Relaxed crystal structures

BaFeN2 (Cmce), relaxed in r2SCAN:
{"group": "Cmce", "cell": {"a": 5.784, "b": 11.34, "c": 7.709}, "sites": [["Ba", "8f", 0, 0.1609, 0.0619], ["Fe", "8f", 0, 0.0508, 0.6353], ["N", "8e", 0.25, 0.4002, 0.25], ["N", "8f", 0, 0.1092, 0.4111]]}

KNbN2 (Pna21), relaxed in r2SCAN:
{"group": "Pna2_1", "cell": {"a": 6.05, "b": 8.211, "c": 5.947}, "sites": [["Nb", "4a", 0.0471, 0.1253, 0], ["K", "4a", 0.4522, 0.1225, 0.4842], ["N", "4a", 0.0213, 0.0602, 0.3108], ["N", "4a", 0.3493, 0.1925, 0.9468]]}

NaNbN2 (Pna21), relaxed in r2SCAN:
{"group": "Pna2_1", "cell": {"a": 5.951, "b": 7.499, "c": 5.561}, "sites": [["Nb", "4a", 0.0669, 0.1261, 0], ["Na", "4a", 0.4275, 0.1211, 0.4836], ["N", "4a", 0.0426, 0.0869, 0.3416], ["N", "4a", 0.3823, 0.1673, 0.9249]]}

NaNbN2 (R32), relaxed in r2SCAN:
{"group": "R32", "cell": {"a": 8.966, "c": 9.619}, "sites": [["Nb", "9d", 0.7764, 0, 0], ["Na", "9e", 0.241, 0, 0.5], ["N", "9d", 0.2057, 0, 0], ["N", "9e", 0.6913, 0, 0.5]]}

KTaN2 (Cmce), relaxed in r2SCAN:
{"group": "Cmce", "cell": {"a": 6.282, "b": 13.047, "c": 7.858}, "sites": [["K", "8f", 0, 0.1732, 0.0762], ["Ta", "8f", 0, 0.0638, 0.6448], ["N", "8e", 0.25, 0.3778, 0.25], ["N", "8f", 0, 0.0838, 0.4012]]}

KNbN2 (P212121), relaxed in r2SCAN:
{"group": "P2_12_12_1", "cell": {"a": 5.961, "b": 6.043, "c": 8.229}, "sites": [["Nb", "4a", 0.5534, 0.2853, 0.1244], ["K", "4a", 0.9425, 0.7453, 0.1282], ["N", "4a", 0.517, 0.0819, 0.3049], ["N", "4a", 0.3652, 0.2128, 0.9395]]}

KNbN2 (P41212), relaxed in LAK:
{"group": "P4_12_12", "cell": {"a": 6.048, "c": 8.227}, "sites": [["Nb", "4a", 0.2956, 0.2956, 0], ["K", "4a", 0.7175, 0.7175, 0], ["N", "8b", 0.2378, 0.1018, 0.1843]]}

KNbN2 (Pbca), relaxed in r2SCAN:
{"group": "Pbca", "cell": {"a": 5.926, "b": 11.88, "c": 16.537}, "sites": [["K", "8c", 0.1864, 0.2356, 0.1872], ["K", "8c", 0.2422, 0.003, 0.0627], ["Nb", "8c", 0.207, 0.2326, 0.4375], ["Nb", "8c", 0.2326, 0.5118, 0.8123], ["N", "8c", 0.0744, 0.5185, 0.2204], ["N", "8c", 0.1054, 0.7228, 0.0282], ["N", "8c", 0.193, 0.5856, 0.4026], ["N", "8c", 0.2357, 0.1669, 0.8457]]}

KNbN2 (P3121), relaxed in r2SCAN:
{"group": "P3_121", "cell": {"a": 6.063, "c": 6.849}, "sites": [["Nb", "3a", 0.4571, 0, "1/3"], ["K", "3b", 0.3469, 0, "5/6"], ["N", "6c", 0.4367, 0.2701, 0.1899]]}

NaNbN2 (P3121), relaxed in r2SCAN:
{"group": "P3_121", "cell": {"a": 5.802, "c": 6.451}, "sites": [["Nb", "3a", 0.4379, 0, "1/3"], ["Na", "3b", 0.3318, 0, "5/6"], ["N", "6c", 0.4166, 0.2979, 0.2167]]}

BaTiN2 (P3121), relaxed in r2SCAN:
{"group": "P3_121", "cell": {"a": 6, "c": 6.877}, "sites": [["Ti", "3a", 0.4446, 0, "1/3"], ["Ba", "3b", 0.3506, 0, "5/6"], ["N", "6c", 0.4445, 0.2827, 0.1911]]}
